Relaxed structures: P-3m1 MgCl2(0001) on P63/mmc YCuO2(11-20)

6 cells of MgCl2(0001) on 1 of YCuO2(11-20), with [1-100] along [1-100]; the film is strained by +4.6% and −2.6% in the plane and −0.4% along its normal. The learned potential PET-MAD placed the film on the substrate, for up to three pairs of terminations. DFT then relaxed up to 6 Å on each side of the interface, with the rest of the substrate held and the rest of the film rigid, and the same atoms of each slab alone.

The interface (48 Cl, 22 Cu, 24 Mg, 44 O and 22 Y atoms), relaxed in r2SCAN+rVV10:
160
Lattice="6.0948 0 0 0 11.3472 0 0 0 53.76" pbc="T T F"
O 4.213 1.042 6.783
O 4.219 4.618 6.792
Y 6.092 5.678 6.849
O 1.883 6.714 6.784
O 1.874 10.29 6.796
Cu 4.247 2.83 6.888
Cu 1.859 8.502 6.892
Y 6.092 11.343 6.851
Y 3.046 0 8.351
O 0.992 1.038 8.449
O 0.99 4.637 8.449
Y 3.046 5.668 8.351
Cu 0.941 2.838 8.49
O 5.099 6.71 8.45
Cu 5.145 8.509 8.494
O 5.1 10.308 8.454
Y 0 0.001 10.243
O 4.061 1.022 10.197
Cu 4.072 2.836 10.183
O 4.062 4.65 10.2
Y 6.094 5.674 10.243
O 2.033 6.694 10.197
Cu 2.027 8.509 10.181
O 2.033 10.323 10.199
Y 3.047 0 11.96
O 1.016 1.024 11.96
Cu 1.016 2.837 11.96
O 1.016 4.649 11.96
Y 3.047 5.674 11.96
O 5.079 6.698 11.96
Cu 5.079 8.51 11.96
O 5.079 10.323 11.96
Y 0 0 13.72
O 4.063 1.024 13.72
Cu 4.063 2.837 13.72
O 4.063 4.649 13.72
Y 0 5.674 13.72
O 2.032 6.698 13.72
Cu 2.032 8.51 13.72
O 2.032 10.323 13.72
Y 3.047 0 15.479
O 1.016 1.024 15.479
Cu 1.016 2.837 15.479
O 1.016 4.649 15.479
Y 3.047 5.674 15.479
O 5.079 6.698 15.479
Cu 5.079 8.51 15.479
O 5.079 10.323 15.479
Y 0 0 17.238
O 4.063 1.024 17.238
Cu 4.063 2.837 17.238
O 4.063 4.649 17.238
Y 0 5.674 17.238
O 2.032 6.698 17.238
Cu 2.032 8.51 17.238
O 2.032 10.323 17.238
Y 3.047 0 18.998
O 1.016 1.024 18.998
Cu 1.016 2.837 18.998
O 1.016 4.649 18.998
Y 3.047 5.674 18.998
O 5.079 6.698 18.998
Cu 5.079 8.51 18.998
O 5.079 10.323 18.998
Y 0.002 5.674 20.72
Y 0.002 11.344 20.72
O 4.068 1.022 20.758
Cu 4.085 2.834 20.797
O 4.068 4.647 20.754
O 2.032 6.696 20.758
Cu 2.018 8.508 20.799
O 2.032 10.32 20.755
O 1 1.031 22.51
Cu 0.926 2.828 22.49
O 1 4.626 22.502
O 5.108 6.706 22.513
Cu 5.168 8.502 22.489
O 5.107 10.298 22.504
Y 3.053 5.672 22.598
Y 3.055 11.338 22.598
Cu 4.262 2.826 23.971
Cu 1.887 8.499 23.974
O 4.226 1.043 24.147
O 4.218 4.609 24.143
Y 0.009 5.651 24.113
Y 0.01 11.337 24.113
O 1.885 6.715 24.156
O 1.892 10.284 24.152
Cl 1.17 0.934 26.882
Cl 1.169 4.69 26.88
Cl 4.285 6.606 26.896
Cl 4.285 10.364 26.896
Cl 4.236 2.812 27.007
Cl 1.18 8.486 26.951
Mg 2.205 6.613 28.224
Mg 2.205 10.357 28.225
Mg 5.229 0.922 28.303
Mg 2.206 2.812 28.308
Mg 5.229 4.7 28.303
Mg 5.258 8.485 28.311
Cl 3.169 0.88 29.629
Cl 3.168 4.743 29.629
Cl 0.17 6.569 29.636
Cl 3.207 8.485 29.625
Cl 0.17 10.399 29.636
Cl 0.173 2.811 29.657
Cl 1.063 0.916 32.711
Cl 4.111 2.807 32.711
Cl 1.063 4.698 32.711
Cl 4.111 6.59 32.711
Cl 1.063 8.481 32.711
Cl 4.111 10.372 32.711
Mg 5.114 0.917 34.068
Mg 2.066 2.808 34.068
Mg 5.114 4.699 34.068
Mg 2.066 6.59 34.068
Mg 5.114 8.481 34.068
Mg 2.066 10.373 34.068
Cl 3.068 0.916 35.424
Cl 0.021 2.807 35.424
Cl 3.068 4.698 35.424
Cl 0.021 6.589 35.424
Cl 3.068 8.481 35.424
Cl 0.021 10.372 35.424
Cl 1.063 0.916 38.532
Cl 4.111 2.807 38.532
Cl 1.063 4.698 38.532
Cl 4.111 6.59 38.532
Cl 1.063 8.481 38.532
Cl 4.111 10.372 38.532
Mg 5.114 0.917 39.889
Mg 2.066 2.808 39.889
Mg 5.114 4.699 39.889
Mg 2.066 6.59 39.889
Mg 5.114 8.481 39.889
Mg 2.066 10.373 39.889
Cl 3.068 0.916 41.245
Cl 0.021 2.807 41.245
Cl 3.068 4.698 41.245
Cl 0.021 6.589 41.245
Cl 3.068 8.481 41.245
Cl 0.021 10.372 41.245
Cl 0.938 0.917 44.315
Cl 3.986 2.808 44.315
Cl 0.938 4.7 44.315
Cl 3.986 6.591 44.315
Cl 0.938 8.482 44.315
Cl 3.986 10.373 44.315
Mg 4.986 0.919 45.669
Mg 1.939 2.81 45.669
Mg 4.986 4.702 45.669
Mg 1.939 6.593 45.669
Mg 4.986 8.484 45.669
Mg 1.939 10.375 45.669
Cl 2.942 0.918 47.031
Cl 5.99 2.809 47.031
Cl 2.942 4.7 47.031
Cl 5.99 6.591 47.031
Cl 2.942 8.482 47.031
Cl 5.99 10.374 47.031

The strained slab of P-3m1 MgCl2(0001) alone (48 Cl and 24 Mg atoms), relaxed in r2SCAN+rVV10:
72
Lattice="6.0948 0 0 0 11.3472 0 0 0 33.6" pbc="T T F"
Cl 1.219 0.903 6.743
Cl 4.266 2.793 6.743
Cl 1.219 4.685 6.743
Cl 4.265 6.576 6.742
Cl 1.217 8.468 6.744
Cl 4.264 10.359 6.741
Mg 5.268 0.904 8.106
Mg 2.221 2.796 8.107
Mg 5.267 4.688 8.106
Mg 2.22 6.579 8.107
Mg 5.266 8.471 8.107
Mg 2.221 10.361 8.107
Cl 3.223 0.904 9.461
Cl 0.175 2.795 9.458
Cl 3.223 4.686 9.46
Cl 0.174 6.578 9.46
Cl 3.222 8.469 9.461
Cl 0.176 10.359 9.46
Cl 1.08 0.9 12.538
Cl 4.128 2.792 12.538
Cl 1.08 4.683 12.538
Cl 4.128 6.574 12.538
Cl 1.08 8.465 12.538
Cl 4.128 10.356 12.538
Mg 5.131 0.901 13.895
Mg 2.083 2.792 13.895
Mg 5.131 4.683 13.895
Mg 2.083 6.575 13.895
Mg 5.131 8.466 13.895
Mg 2.083 10.357 13.895
Cl 3.085 0.9 15.251
Cl 0.038 2.791 15.251
Cl 3.085 4.683 15.251
Cl 0.038 6.574 15.251
Cl 3.085 8.465 15.251
Cl 0.038 10.356 15.251
Cl 1.08 0.9 18.36
Cl 4.128 2.792 18.36
Cl 1.08 4.683 18.36
Cl 4.128 6.574 18.36
Cl 1.08 8.465 18.36
Cl 4.128 10.356 18.36
Mg 5.131 0.901 19.717
Mg 2.083 2.792 19.717
Mg 5.131 4.683 19.717
Mg 2.083 6.575 19.717
Mg 5.131 8.466 19.717
Mg 2.083 10.357 19.717
Cl 3.085 0.9 21.073
Cl 0.038 2.791 21.073
Cl 3.085 4.683 21.073
Cl 0.038 6.574 21.073
Cl 3.085 8.465 21.073
Cl 0.038 10.356 21.073
Cl 0.955 0.901 24.142
Cl 4.003 2.793 24.142
Cl 0.955 4.684 24.142
Cl 4.003 6.575 24.142
Cl 0.955 8.466 24.142
Cl 4.003 10.357 24.142
Mg 5.003 0.903 25.496
Mg 1.956 2.795 25.496
Mg 5.003 4.686 25.496
Mg 1.956 6.577 25.496
Mg 5.003 8.468 25.496
Mg 1.956 10.36 25.496
Cl 2.959 0.902 26.859
Cl 6.007 2.793 26.859
Cl 2.959 4.684 26.859
Cl 6.007 6.576 26.859
Cl 2.959 8.467 26.859
Cl 6.007 10.358 26.859
